Relaxed point defects in BeAl2SiN4 (I-42m)

Each is one defect in a periodic cell, named by the atoms that it adds and removes. Nearby atoms may have rearranged, and its site needn't be the most stable one. Unless it was free, the lattice is the bulk crystal's, which may come from another functional.

One interstitial Cl atom (Al24Be12ClN48Si12, charge -1), loosely relaxed in r2SCAN:
97
Lattice="-6.3304 -6.3304 -4.2229 6.3304 -6.3304 -4.2229 4.2203 -4.2203 8.4458" pbc="T T T"
Al -0.102 -10.515 -6.419
N 0.899 -11.593 -5.329
N 3.175 -9.316 -5.334
N -1.084 -9.421 -5.247
Be 1.69 -10.113 -4.6
Si -0.115 -8.326 -4.272
Si -0.008 -12.648 -4.247
Si -4.233 -8.415 -4.224
Si 4.224 -8.411 -4.246
Cl 2.725 -11.129 -3.545
N 0.873 -9.317 -3.29
N 3.19 -7.415 -3.26
N -1.109 -7.331 -3.257
N 1.072 -13.637 -3.236
N 5.23 -9.482 -3.241
N -5.237 -7.391 -3.217
N 5.175 -5.296 -3.206
N -3.201 -5.215 -3.212
N 1.012 -5.23 -3.247
N 4.138 -12.548 -2.511
Al 0.018 -10.574 -2.173
Al 2.13 -8.467 -2.171
Al -2.111 -8.451 -2.134
Al 6.327 -8.431 -2.124
Al 4.184 -6.359 -2.079
Al -4.206 -6.303 -2.085
Al 0.01 -6.331 -2.136
Al -2.112 -4.207 -2.089
Al 2.071 -4.212 -2.088
Al 2.239 -12.743 -2.024
Al 4.337 -10.648 -2.021
N -1.067 -9.582 -1.073
N 1.151 -7.366 -1.075
N 1.122 -11.589 -1.017
N 3.163 -9.552 -1.015
N 5.293 -7.376 -0.981
N -3.08 -7.343 -0.967
N -1.063 -5.325 -0.967
N 3.111 -5.294 -0.98
N 1.064 -3.116 -0.978
N 3.084 -13.851 -0.812
N 5.444 -11.495 -0.811
Be 0.173 -8.603 -0.118
Be 4.223 -16.848 0.012
Be -0.012 -12.638 0
Si 2.15 -10.577 -0.02
Si -2.103 -10.509 -0.011
Be -4.169 -8.398 0.001
Be 4.227 -8.432 0.001
Si -1.825 -6.582 0.033
Si 2.076 -6.334 -0.005
Be -0.005 -4.226 0.009
Be 4.193 -4.203 -0.019
Be 4.242 -12.65 0.05
Si 6.418 -10.443 0.057
N -0.714 -7.689 0.798
N 5.3 -13.712 1.009
N 3.158 -11.58 0.988
N -1.086 -11.541 0.983
N 7.443 -11.473 1.015
N 1.158 -9.586 0.974
N -3.092 -9.446 0.998
N 5.324 -9.44 1.014
N 3.116 -7.34 0.985
N 1.04 -5.308 0.994
N 5.294 -5.307 0.956
N 3.119 -3.131 0.974
Al 6.325 -12.528 2.024
Al 2.057 -12.62 2.083
Al -0.02 -10.491 2.103
Al 4.202 -10.479 2.081
Al 8.507 -10.473 2.146
Al 2.069 -8.407 2.102
Al 6.347 -8.376 2.128
Al -2.051 -8.261 2.095
Al -0.144 -6.353 2.097
Al 4.201 -6.304 2.104
Al 2.081 -4.217 2.106
N 0.994 -11.596 3.228
N 5.202 -11.577 3.199
N 7.37 -9.469 3.246
N 3.172 -9.42 3.226
N 1.003 -7.379 3.25
N 5.237 -7.371 3.238
N 3.182 -5.219 3.235
N 1.073 -3.117 3.235
N -1.032 -9.413 3.251
Be 2.067 -10.493 4.229
Be 6.301 -10.538 4.2
Si -0.002 -8.408 4.24
Si 4.207 -8.41 4.219
Be 2.101 -6.285 4.225
Si 8.364 -8.487 4.289
N 3.197 -7.395 5.227
N 7.348 -7.405 5.239
Al 4.225 -6.299 6.331
N 3.174 -5.268 7.476

One interstitial Cl atom (Al24Be12ClN48Si12, charge +1), loosely relaxed in r2SCAN:
97
Lattice="-6.3304 -6.3304 -4.2229 6.3304 -6.3304 -4.2229 4.2203 -4.2203 8.4458" pbc="T T T"
Al -0.086 -10.527 -6.406
N 3.445 -9.147 -5.458
N 0.819 -11.7 -5.261
N -1.057 -9.448 -5.225
Be 1.2 -10.559 -4.21
Cl 3.074 -10.541 -4.224
Si -4.204 -8.419 -4.212
Si -0.105 -8.36 -4.238
Si 4.364 -8.298 -4.226
N 3.202 -7.426 -3.255
N -3.18 -9.456 -3.23
N 0.815 -9.4 -3.179
N 5.309 -9.434 -3.238
N -5.207 -7.383 -3.206
N -1.079 -7.346 -3.231
N 1.051 -5.254 -3.24
N 5.213 -5.275 -3.237
N -3.182 -5.209 -3.181
N 3.434 -11.948 -2.976
Al -1.997 -4.214 -2.162
Al 2.11 -8.465 -2.143
Al -2.115 -8.423 -2.106
Al 6.37 -8.418 -2.102
Al -4.207 -6.299 -2.067
Al 0.039 -6.339 -2.118
Al 4.2 -6.345 -2.097
Al 2.115 -4.219 -2.103
Al 2.084 -12.75 -2.036
Al -0.089 -10.567 -2.031
Al 4.319 -10.549 -2.049
N 1.076 -11.584 -1
N 5.371 -11.585 -0.951
N 3.132 -9.556 -1.027
N -1.106 -9.498 -0.958
N 1.115 -7.376 -1.004
N 5.245 -7.422 -0.982
N -3.114 -7.336 -0.956
N -1.015 -5.327 -0.967
N 3.14 -5.303 -0.98
N 1.107 -3.122 -0.98
N 3.146 -13.792 -0.938
Be 4.228 -12.661 0.009
Si 2.118 -10.564 -0.016
Si -2.115 -10.529 0.023
Si 6.374 -10.522 0.001
Be 0.059 -8.475 0.014
Be 4.198 -8.466 -0.008
Be -4.201 -8.429 0.014
Si -1.962 -6.463 0.023
Si 6.227 -6.409 0.017
Si 2.119 -6.342 0.002
Be 0.056 -4.216 0.009
Be 4.194 -4.214 0.003
N 5.31 -13.736 1.012
N -1.059 -11.553 0.982
N 3.143 -11.584 0.972
N 7.401 -11.524 0.973
N -3.124 -9.489 1.005
N 1.118 -9.54 0.984
N 5.302 -9.53 0.98
N -0.952 -7.45 1.013
N 3.138 -7.37 0.992
N 7.337 -7.359 0.985
N 1.109 -5.306 1
N 5.279 -5.315 1.003
Al 6.315 -12.565 2.046
Al 2.084 -12.642 2.09
Al 0.016 -10.531 2.117
Al 4.207 -10.541 2.098
Al 8.474 -10.524 2.118
Al 6.323 -8.46 2.109
Al -2.074 -8.445 2.144
Al 2.119 -8.444 2.121
Al 0.055 -6.342 2.139
Al 4.199 -6.344 2.133
Al 2.128 -4.211 2.116
N 1.035 -11.613 3.24
N 5.223 -11.632 3.237
N 3.205 -9.461 3.239
N 7.402 -9.481 3.232
N 5.267 -7.414 3.222
N 3.206 -5.232 3.249
N 1.058 -3.164 3.236
N -0.981 -9.447 3.267
N 1.071 -7.409 3.273
Be 6.332 -10.551 4.217
Be -2.044 -10.508 4.231
Be 2.1 -10.517 4.237
Si 8.418 -8.468 4.234
Si 4.258 -8.442 4.211
Be 2.147 -6.313 4.231
Be 6.322 -6.334 4.223
Si 0.031 -8.42 4.251
N 3.272 -7.395 5.189
N 7.402 -7.415 5.207
Al 4.269 -6.304 6.332
N 3.266 -5.194 7.462

One interstitial Cl atom (Al24Be12ClN48Si12, charge +3), loosely relaxed in r2SCAN:
97
Lattice="-6.3304 -6.3304 -4.2229 6.3304 -6.3304 -4.2229 4.2203 -4.2203 8.4458" pbc="T T T"
N -1.083 -11.563 -7.442
Al 0.145 -10.628 -6.456
N -0.761 -9.405 -5.284
N 1.094 -11.646 -5.231
N 3.233 -9.471 -5.224
Si 0.164 -12.773 -4.301
Be 2.19 -10.556 -4.235
Si 4.246 -8.433 -4.237
Si -4.287 -8.288 -4.232
Si 0.192 -8.334 -4.168
Cl -1.508 -10.397 -4.06
N -1.003 -7.454 -3.265
N -3.144 -5.253 -3.268
N 1 -5.284 -3.314
N 1.106 -13.726 -3.231
N -0.745 -11.735 -3.157
N 3.232 -11.641 -3.249
N 1.112 -9.469 -3.234
N 5.272 -9.472 -3.249
N 3.23 -7.408 -3.234
N -5.298 -7.32 -3.249
Al 2.077 -4.238 -2.305
Al 2.177 -12.673 -2.111
Al 4.252 -10.563 -2.117
Al -2.116 -8.469 -2.131
Al 2.187 -8.454 -2.103
Al 6.334 -8.428 -2.129
Al -4.154 -6.328 -2.141
Al 0.012 -6.348 -2.123
Al 4.201 -6.3 -2.096
Al -2.083 -4.222 -2.134
Al 0.163 -10.499 -2.008
N 2.875 -5.375 -1.077
N 3.194 -13.752 -0.993
N 1.165 -11.604 -0.961
N 5.34 -11.579 -0.999
N -1.077 -9.56 -1.023
N 3.193 -9.537 -0.977
N 1.036 -7.462 -1.004
N -3.105 -7.37 -1.01
N 5.319 -7.33 -0.986
N -1.058 -5.309 -1.004
N 1.15 -3.173 -0.988
Be 4.211 -16.854 -0.021
Si 2.158 -14.767 -0.027
Be 0.035 -12.652 -0.018
Be 4.275 -12.678 -0.018
Si -2.071 -10.571 0
Si 2.179 -10.566 0.017
Si 6.329 -10.55 0.019
Be -4.167 -8.462 0.007
Be -0.004 -8.476 -0.015
Be 4.265 -8.464 0.002
Si 2.063 -6.486 -0.038
Si -2.084 -6.346 -0.014
Be -0.125 -4.225 -0.014
Be 2.151 -4.234 -0.022
N 1.12 -13.745 0.964
N 5.375 -13.741 0.95
N -1.043 -11.601 0.979
N 3.2 -11.606 1.009
N 7.397 -11.573 0.965
N -3.092 -9.537 0.969
N 1.116 -9.544 0.967
N 5.318 -9.517 0.997
N -1.044 -7.361 0.967
N 3.164 -7.373 0.959
N 1.152 -5.279 0.952
N 2.842 -3.059 1.064
Al 6.395 -12.664 2.083
Al 2.099 -12.64 2.063
Al 8.479 -10.553 2.095
Al 0.024 -10.543 2.085
Al 4.26 -10.547 2.114
Al 2.127 -8.465 2.09
Al 6.373 -8.458 2.108
Al -2.07 -8.446 2.093
Al 4.208 -6.378 2.124
Al 0.016 -6.334 2.102
Al 2.058 -4.229 2.284
N 1.055 -11.639 3.229
N 5.342 -11.602 3.211
N -0.992 -9.469 3.216
N 3.201 -9.481 3.206
N 7.461 -9.468 3.229
N 1.074 -7.405 3.197
N 5.281 -7.415 3.21
N 3.233 -5.26 3.222
N 0.997 -3.157 3.28
Be 2.15 -10.538 4.199
Be 6.396 -10.54 4.191
Si 4.214 -8.45 4.179
Si 0.057 -8.444 4.18
Be 2.129 -6.348 4.219
N 3.222 -7.42 5.191
Al 4.235 -6.339 6.31
N 3.175 -5.311 7.444

One interstitial Cl atom (Al24Be12ClN48Si12, atomic moments summing to 0.8 μB), loosely relaxed in r2SCAN:
97
Lattice="-6.3304 -6.3304 -4.2229 6.3304 -6.3304 -4.2229 4.2203 -4.2203 8.4458" pbc="T T T"
Al -0.091 -10.524 -6.424
N 3.594 -9.013 -5.588
N 0.75 -11.729 -5.297
N -1.057 -9.444 -5.227
Si 4.369 -8.305 -4.255
Be 1.069 -10.552 -4.218
Cl 2.858 -10.547 -4.218
Si -4.206 -8.415 -4.209
Si -0.118 -8.342 -4.232
Be 2.114 -6.344 -4.228
N 3.204 -7.436 -3.262
N -3.176 -9.455 -3.232
N 5.292 -9.442 -3.248
N -5.199 -7.382 -3.198
N -1.097 -7.323 -3.232
N 1.053 -5.262 -3.24
N 5.2 -5.282 -3.228
N -3.178 -5.202 -3.174
N 0.741 -9.372 -3.144
N 3.587 -12.095 -2.839
Al 2.103 -8.48 -2.163
Al 4.303 -10.58 -2.082
Al -2.116 -8.417 -2.101
Al 6.358 -8.423 -2.115
Al 4.195 -6.358 -2.096
Al 0.026 -6.327 -2.109
Al -2.009 -4.186 -2.134
Al 2.105 -4.221 -2.097
Al 2.122 -12.754 -2.038
Al -0.095 -10.577 -2.017
Al -4.21 -6.285 -2.049
N 1.082 -11.597 -1.001
N 3.13 -9.567 -1.037
N -1.112 -9.503 -0.955
N 1.122 -7.374 -1.017
N 5.228 -7.446 -0.98
N -1.031 -5.317 -0.957
N 3.138 -5.305 -0.979
N 1.103 -3.122 -0.974
N 3.14 -13.821 -0.901
N 5.388 -11.569 -0.94
N -3.108 -7.33 -0.949
Be 4.24 -12.66 0.01
Si 2.126 -10.575 -0.023
Si -2.117 -10.524 0.029
Si 6.381 -10.504 -0.007
Be 0.076 -8.489 0.009
Be 4.191 -8.48 -0.016
Be -4.193 -8.418 0.011
Si 6.217 -6.426 0.01
Si 2.112 -6.343 0
Be 0.035 -4.213 0.012
Be 4.196 -4.216 0.002
Si -1.953 -6.459 0.051
N 7.412 -11.488 0.949
N 5.321 -13.726 1.018
N -1.061 -11.552 0.982
N 3.149 -11.589 0.973
N 1.131 -9.555 0.981
N -3.121 -9.482 1.012
N 5.302 -9.521 0.978
N -0.897 -7.489 0.99
N 3.133 -7.371 0.99
N 7.346 -7.355 0.982
N 1.107 -5.302 0.999
N 5.277 -5.322 1.002
Al 6.357 -12.558 2.047
Al 2.08 -12.641 2.087
Al 0.011 -10.525 2.117
Al 4.219 -10.545 2.093
Al 8.486 -10.535 2.132
Al 6.334 -8.461 2.104
Al -2.068 -8.419 2.14
Al 2.118 -8.447 2.119
Al 0.045 -6.34 2.137
Al 4.197 -6.348 2.135
Al 2.127 -4.207 2.115
N 1.031 -11.611 3.237
N 5.229 -11.638 3.238
N 3.212 -9.465 3.232
N 7.395 -9.49 3.235
N 5.276 -7.417 3.214
N 3.209 -5.227 3.245
N 1.064 -3.146 3.225
N -0.968 -9.428 3.27
N 1.08 -7.403 3.273
Be -2.028 -10.492 4.238
Be 2.094 -10.505 4.246
Si 8.409 -8.484 4.245
Si 4.266 -8.447 4.205
Be 2.152 -6.307 4.233
Be 6.325 -6.338 4.223
Si 0.042 -8.409 4.259
N 3.292 -7.405 5.173
N 7.392 -7.42 5.214
Al 4.257 -6.304 6.337
N 3.316 -5.156 7.486

One interstitial Cl atom (Al24Be12ClN48Si12, charge +2, atomic moments summing to 0.7 μB), loosely relaxed in r2SCAN:
97
Lattice="-6.3304 -6.3304 -4.2229 6.3304 -6.3304 -4.2229 4.2203 -4.2203 8.4458" pbc="T T T"
N -1.074 -11.55 -7.43
Al 0.132 -10.582 -6.422
N -0.753 -9.237 -5.424
N 1.089 -11.646 -5.208
N 3.232 -9.466 -5.218
Cl -1.379 -10.533 -4.259
Si 0.155 -12.78 -4.25
Be 2.175 -10.554 -4.231
Si 4.249 -8.429 -4.23
Si -4.277 -8.295 -4.212
Si 0.158 -8.327 -4.21
N 1.087 -9.465 -3.257
N -1.013 -7.448 -3.266
N -3.151 -5.252 -3.257
N 0.995 -5.29 -3.3
N 1.141 -13.759 -3.228
N 3.235 -11.641 -3.246
N 5.28 -9.47 -3.249
N 3.238 -7.403 -3.228
N -5.3 -7.313 -3.244
N -0.761 -11.882 -3.039
Al 2.076 -4.237 -2.299
Al -2.125 -8.491 -2.162
Al 2.177 -12.673 -2.108
Al 4.253 -10.556 -2.119
Al 0.117 -10.533 -2.054
Al 2.166 -8.453 -2.125
Al 6.341 -8.424 -2.121
Al 0.004 -6.358 -2.122
Al -4.166 -6.326 -2.124
Al 4.215 -6.293 -2.078
Al -2.087 -4.223 -2.123
N 2.858 -5.392 -1.084
N 3.198 -13.746 -0.983
N 1.159 -11.593 -0.972
N 5.343 -11.572 -1
N -1.085 -9.569 -1.033
N 3.184 -9.522 -0.996
N 1.025 -7.47 -1.005
N -3.096 -7.375 -1.015
N 5.326 -7.336 -0.976
N -1.056 -5.308 -0.998
N 1.157 -3.174 -0.982
Be 4.217 -16.844 -0.004
Si 2.162 -14.761 -0.014
Be 0.031 -12.657 -0.02
Be 4.275 -12.665 -0.015
Si -2.075 -10.577 -0.003
Si 2.167 -10.549 -0.004
Si 6.334 -10.543 0.02
Be -4.158 -8.466 0.012
Be -0.014 -8.488 -0.026
Be 4.261 -8.456 -0.004
Si 2.053 -6.492 -0.037
Si -2.085 -6.349 -0.015
Be -0.102 -4.225 -0.013
Be 2.213 -4.229 -0.011
N 5.388 -13.734 0.949
N 1.115 -13.737 0.964
N -1.046 -11.604 0.979
N 3.194 -11.568 0.98
N 7.397 -11.567 0.971
N -3.083 -9.541 0.976
N 1.101 -9.543 0.964
N 5.32 -9.509 0.995
N -1.044 -7.36 0.97
N 3.147 -7.385 0.962
N 1.158 -5.279 0.955
N 2.855 -3.065 1.063
Al 2.095 -12.603 2.049
Al 6.393 -12.653 2.092
Al 8.482 -10.55 2.101
Al 0.012 -10.54 2.088
Al 4.26 -10.539 2.108
Al 2.118 -8.473 2.091
Al 6.377 -8.459 2.117
Al -2.07 -8.441 2.098
Al 4.196 -6.399 2.143
Al 0.022 -6.33 2.103
Al 2.073 -4.217 2.276
N 1.037 -11.625 3.23
N 5.361 -11.568 3.218
N -0.993 -9.461 3.221
N 3.191 -9.487 3.212
N 7.471 -9.464 3.239
N 1.075 -7.407 3.2
N 5.272 -7.441 3.234
N 3.218 -5.271 3.239
N 1.003 -3.16 3.282
Be 2.138 -10.545 4.205
Be 6.399 -10.538 4.196
Si 4.209 -8.464 4.191
Si 0.056 -8.44 4.189
Be 2.128 -6.344 4.224
N 3.219 -7.426 5.201
Al 4.239 -6.343 6.318
N 3.178 -5.308 7.448

O in place of one N atom (Al24Be12N47OSi12, charge -1), loosely relaxed in r2SCAN:
96
Lattice="-6.3304 -6.3304 -4.2229 6.3304 -6.3304 -4.2229 4.2203 -4.2203 8.4458" pbc="T T T"
N -1.07 -11.566 -7.452
Al 0.018 -10.537 -6.339
O 1.201 -11.458 -5.359
N -1.01 -9.469 -5.22
N 3.205 -9.445 -5.212
Be -2.104 -10.542 -4.218
Be 2.146 -10.512 -4.238
Si -4.223 -8.434 -4.219
Si 0.01 -8.45 -4.222
Si 4.227 -8.422 -4.223
Be -2.108 -6.334 -4.225
N 1.135 -13.732 -3.256
N 3.19 -11.614 -3.256
N -1.065 -11.532 -3.256
N 1.05 -9.476 -3.248
N 5.249 -9.466 -3.246
N -5.244 -7.393 -3.227
N -1.028 -7.428 -3.239
N 3.189 -7.405 -3.239
N 1.018 -5.274 -3.207
N -3.185 -5.246 -3.249
Al 2.115 -12.662 -2.134
Al 0 -10.551 -2.132
Al 4.22 -10.541 -2.112
Al -2.112 -8.452 -2.117
Al 2.12 -8.443 -2.107
Al 6.343 -8.449 -2.121
Al -4.212 -6.312 -2.113
Al -0.011 -6.35 -2.106
Al 4.218 -6.319 -2.12
Al -2.121 -4.219 -2.105
Al 2.102 -4.225 -2.106
N 5.279 -7.387 -1.074
N 3.14 -13.739 -0.989
N 1.071 -11.593 -1.002
N 5.302 -11.589 -1.009
N -1.081 -9.526 -0.99
N 3.126 -9.539 -0.985
N 1.068 -7.373 -0.995
N -3.136 -7.346 -1.008
N -1.089 -5.307 -0.993
N 3.123 -5.313 -0.988
N 1.078 -3.126 -0.987
Be 4.216 -16.87 0.002
Be 4.217 -12.659 -0.01
Si 2.099 -10.564 -0.009
Si 6.334 -10.577 -0.005
Be -0.004 -8.453 -0.004
Be -4.202 -8.442 -0.001
Si -2.116 -6.328 -0.005
Si 2.085 -6.339 0.001
Be -0.006 -4.215 0.001
Be 4.252 -8.414 0.086
Si 5.924 -6.742 0.394
N 5.306 -13.727 0.977
N -1.084 -11.575 1.001
N 3.123 -11.585 0.988
N 7.379 -11.59 0.978
N 5.308 -9.613 0.997
N 1.074 -9.541 0.99
N -1.092 -7.359 0.981
N 3.055 -7.364 0.997
N 1.065 -5.292 0.976
N 3.126 -3.134 0.984
Al 2.112 -12.667 2.114
Al 6.337 -12.649 2.104
Al -0.005 -10.554 2.115
Al 4.215 -10.572 2.117
Al 8.426 -10.528 2.105
Al 2.092 -8.452 2.118
Al -2.12 -8.443 2.103
Al 6.241 -8.388 2.093
Al 4.279 -6.429 2.091
Al 0 -6.335 2.098
Al 2.126 -4.247 2.108
N 1.028 -11.636 3.237
N 5.249 -11.642 3.24
N -1.027 -9.461 3.234
N 3.198 -9.469 3.242
N 7.393 -9.451 3.231
N 1.02 -7.415 3.233
N 3.214 -5.282 3.22
N 1.03 -3.215 3.224
N 5.25 -7.418 3.38
Be 6.326 -10.545 4.226
Si 0 -8.433 4.221
Si 8.432 -8.434 4.215
Be 2.126 -6.337 4.22
Si 4.224 -4.242 4.209
Si 4.214 -8.451 4.268
Be 6.317 -6.349 4.255
N 3.173 -7.419 5.235
N 7.421 -7.422 5.231
N 3.203 -3.206 5.197
Al 4.21 -6.324 6.334
N 3.137 -5.282 7.458

O in place of one N atom (Al46Be23N91OSi23, charge +1), loosely relaxed in r2SCAN:
184
Lattice="4.2203 -8.4405 -8.4458 10.5507 6.3304 4.2229 6.3304 -10.5507 4.2229" pbc="T T T"
N 5.294 -9.531 -7.463
Al 6.34 -8.478 -6.37
Al 4.184 -6.318 -6.369
Al 8.447 -6.325 -6.331
O 5.146 -7.515 -5.294
N 9.463 -11.631 -5.209
N 7.396 -9.451 -5.209
N 9.466 -7.409 -5.212
N 3.21 -5.263 -5.208
N 7.42 -5.239 -5.196
N 11.633 -5.248 -5.214
Be 10.547 -14.766 -4.224
Si 8.44 -12.663 -4.221
Be 6.332 -10.567 -4.231
Be 10.55 -10.548 -4.225
Si 8.442 -8.43 -4.227
Si 12.662 -8.441 -4.224
Be 10.556 -6.328 -4.223
Si 4.232 -4.215 -4.227
Si 8.461 -4.197 -4.213
Si 12.66 -4.223 -4.229
Be 6.493 -6.167 -4.083
N 5.247 -9.453 -3.253
N 11.641 -15.869 -3.212
N 9.47 -13.688 -3.232
N 13.688 -13.687 -3.233
N 7.411 -11.631 -3.239
N 11.633 -11.631 -3.235
N 9.456 -9.457 -3.237
N 13.69 -9.466 -3.236
N 7.399 -7.385 -3.247
N 11.633 -7.413 -3.237
N 5.275 -5.257 -3.246
N 13.683 -5.252 -3.24
N 9.47 -5.243 -3.231
N 3.204 -3.201 -3.237
N 7.418 -3.186 -3.23
N 11.632 -3.197 -3.239
Al 8.443 -14.77 -2.111
Al 12.666 -14.762 -2.108
Al 10.55 -12.655 -2.112
Al 14.772 -12.653 -2.115
Al 8.438 -10.55 -2.114
Al 12.662 -10.547 -2.112
Al 16.882 -10.547 -2.113
Al 6.329 -8.432 -2.11
Al 10.551 -8.44 -2.113
Al 14.774 -8.441 -2.113
Al 4.23 -6.331 -2.111
Al 8.455 -6.322 -2.095
Al 12.658 -6.334 -2.112
Al 16.882 -6.336 -2.112
Al 6.339 -4.202 -2.094
Al 10.554 -4.218 -2.107
Al 14.767 -4.24 -2.122
Al 4.221 -2.106 -2.112
Al 8.445 -2.101 -2.105
Al 12.644 -2.112 -2.121
N 11.581 -13.741 -0.989
N 15.803 -13.737 -0.993
N 9.523 -11.575 -0.99
N 13.745 -11.575 -0.988
N 17.965 -11.578 -0.992
N 7.354 -9.519 -0.997
N 11.576 -9.522 -0.991
N 15.8 -9.522 -0.988
N 5.307 -7.354 -0.989
N 9.525 -7.359 -0.987
N 13.745 -7.357 -0.99
N 17.967 -7.358 -0.988
N 3.143 -5.306 -0.996
N 7.358 -5.301 -0.984
N 11.576 -5.306 -0.986
N 15.799 -5.305 -0.989
N 5.301 -3.133 -0.985
N 9.525 -3.136 -0.986
N 13.732 -3.15 -1.004
N 3.135 -1.082 -0.987
N 7.354 -1.081 -0.985
N 11.579 -1.082 -0.989
Be 8.443 -12.66 -0.005
Be 12.664 -12.65 0.001
Be 16.882 -12.656 -0.001
Si 6.332 -10.549 -0.002
Si 10.55 -10.547 -0.002
Si 14.772 -10.547 0
Si 18.985 -10.549 -0.008
Be 8.44 -8.44 0
Be 12.661 -8.441 0
Be 16.881 -8.44 -0.001
Si 6.332 -6.328 0.007
Si 10.551 -6.332 0.005
Si 14.772 -6.336 0
Be 4.222 -4.22 0
Be 8.443 -4.216 0.007
Be 12.646 -4.236 0.006
Si 14.711 -2.171 0.021
Si 2.111 -2.119 -0.008
Si 6.331 -2.106 0.005
Si 10.548 -2.108 0.002
Be 4.223 -0.003 0
Be 8.44 0.002 0.002
Be 12.647 0.004 -0.009
N 7.359 -11.577 0.984
N 11.576 -11.575 0.988
N 15.799 -11.576 0.988
N 20.015 -11.586 0.984
N 9.522 -9.522 0.987
N 13.743 -9.523 0.989
N 17.97 -9.526 0.991
N 7.358 -7.357 0.989
N 11.577 -7.357 0.991
N 15.799 -7.358 0.99
N 5.303 -5.302 0.99
N 9.525 -5.303 0.992
N 13.746 -5.303 0.987
N 3.136 -3.135 0.99
N 7.356 -3.135 0.991
N 11.58 -3.136 0.987
N 5.299 -1.08 0.992
N 9.525 -1.082 0.989
N 13.761 -1.084 0.969
N 3.119 1.091 1.011
N 7.355 1.084 0.989
N 11.582 1.08 0.982
Al 8.44 -10.55 2.108
Al 12.659 -10.548 2.113
Al 16.878 -10.548 2.111
Al 6.331 -8.441 2.11
Al 10.549 -8.441 2.112
Al 14.769 -8.441 2.112
Al 4.221 -6.331 2.112
Al 8.439 -6.33 2.113
Al 12.661 -6.331 2.113
Al 16.884 -6.333 2.111
Al 6.33 -4.219 2.115
Al 10.551 -4.22 2.114
Al 14.771 -4.225 2.113
Al 4.22 -2.109 2.113
Al 8.441 -2.108 2.114
Al 12.659 -2.111 2.114
Al 6.333 0.001 2.113
Al 10.55 0.002 2.11
Al 8.442 2.11 2.108
Al 12.663 2.107 2.106
N 7.413 -9.469 3.237
N 11.628 -9.468 3.24
N 15.854 -9.467 3.234
N 5.251 -7.414 3.238
N 9.464 -7.416 3.238
N 13.686 -7.414 3.236
N 17.913 -7.418 3.235
N 7.412 -5.249 3.24
N 11.634 -5.248 3.235
N 15.859 -5.245 3.23
N 9.467 -3.193 3.235
N 13.693 -3.191 3.23
N 7.412 -1.026 3.236
N 11.64 -1.023 3.229
N 9.467 1.027 3.233
N 11.636 3.191 3.228
Si 8.439 -8.441 4.219
Si 12.66 -8.44 4.223
Si 16.88 -8.442 4.222
Be 10.55 -6.329 4.224
Be 14.771 -6.331 4.221
Si 8.44 -4.217 4.224
Si 12.662 -4.219 4.219
Be 10.552 -2.109 4.222
Be 14.773 -2.11 4.224
Si 12.665 0 4.222
Be 10.55 2.106 4.217
N 11.631 -7.412 5.213
N 15.856 -7.414 5.208
N 13.689 -5.245 5.208
N 11.638 -3.192 5.208
N 15.856 -3.193 5.209
N 13.692 -1.027 5.209
N 11.637 1.027 5.207
Al 12.665 -6.329 6.331
Al 16.881 -6.331 6.329
Al 14.772 -4.221 6.331
N 15.799 -5.305 7.455
Be 16.875 -4.226 8.432

O in place of one N atom (Al24Be12N47OSi12, charge +1), loosely relaxed in HSE06:
96
Lattice="-6.3304 -6.3304 -4.2229 6.3304 -6.3304 -4.2229 4.2203 -4.2203 8.4458" pbc="T T T"
Al -0.035 -10.538 -6.371
O 0.934 -11.73 -5.287
N -1.011 -9.486 -5.206
N 3.2 -9.463 -5.199
Si 0.011 -8.438 -4.226
Si 4.238 -8.425 -4.218
Be 2.264 -10.401 -4.095
N 1.027 -13.674 -3.256
N -1.009 -11.635 -3.254
N 3.18 -11.611 -3.251
N -3.191 -9.468 -3.241
N 1.051 -9.481 -3.248
N 5.248 -9.471 -3.239
N -1.018 -7.422 -3.237
N 3.192 -7.412 -3.24
N 5.246 -5.254 -3.244
N -3.208 -5.242 -3.216
N 1.029 -5.247 -3.242
Al 2.108 -12.654 -2.11
Al 0.007 -10.552 -2.108
Al 4.233 -10.548 -2.098
Al 6.333 -8.456 -2.12
Al -2.108 -8.443 -2.114
Al 2.116 -8.428 -2.098
Al -4.204 -6.368 -2.15
Al 0.005 -6.328 -2.115
Al 4.208 -6.329 -2.12
Al -2.101 -4.216 -2.115
Al 2.108 -4.22 -2.116
N 3.138 -13.74 -0.993
N 1.085 -11.577 -0.986
N 5.304 -11.585 -0.982
N -1.079 -9.522 -0.993
N 3.137 -9.526 -0.985
N 1.083 -7.355 -0.985
N 5.298 -7.366 -1.005
N -3.149 -7.343 -0.988
N -1.083 -5.301 -0.993
N 3.139 -5.301 -0.988
N 1.082 -3.136 -0.99
Be 4.214 -12.654 -0.002
Si -2.107 -10.552 -0.005
Si 2.109 -10.551 0.006
Si 6.333 -10.554 0
Be 4.203 -8.459 0.008
Be 0.002 -8.438 -0.003
Si 6.273 -6.389 0.02
Si -2.105 -6.321 -0.006
Si 2.11 -6.327 0.002
Be 0.006 -4.222 -0.005
Be 4.207 -4.215 -0.011
Si 2.111 -2.117 -0.008
N 5.307 -13.759 1.006
N 1.088 -13.745 0.986
N -1.079 -11.576 0.982
N 3.139 -11.581 0.989
N 7.36 -11.581 0.986
N -3.137 -9.518 0.974
N 1.082 -9.521 0.986
N 5.304 -9.523 0.983
N 3.14 -7.359 0.982
N -1.093 -7.35 0.984
N 1.081 -5.303 0.985
N 1.076 -1.086 0.981
Al 2.11 -12.662 2.112
Al 6.335 -12.655 2.111
Al 0.002 -10.551 2.11
Al 4.219 -10.549 2.112
Al 8.446 -10.548 2.102
Al -2.11 -8.442 2.107
Al 2.11 -8.44 2.112
Al 6.329 -8.443 2.111
Al 0.001 -6.332 2.109
Al 4.217 -6.332 2.111
Al 2.113 -4.225 2.107
N 1.032 -11.634 3.24
N 5.25 -11.635 3.233
N -1.026 -9.467 3.237
N 3.19 -9.47 3.241
N 7.417 -9.466 3.227
N 1.023 -7.417 3.237
N 5.249 -7.412 3.231
N 3.198 -5.247 3.231
N 1.029 -3.195 3.235
Be 2.124 -10.562 4.214
Be 6.328 -10.546 4.219
Si 0 -8.441 4.221
Si 4.221 -8.439 4.221
Si 8.436 -8.438 4.213
Be 2.112 -6.331 4.219
Be 6.33 -6.33 4.222
Be 2.116 -2.129 4.211
N 3.192 -7.41 5.205
Al 4.224 -6.328 6.326
N 3.141 -5.3 7.453
Be 4.219 -4.221 8.43
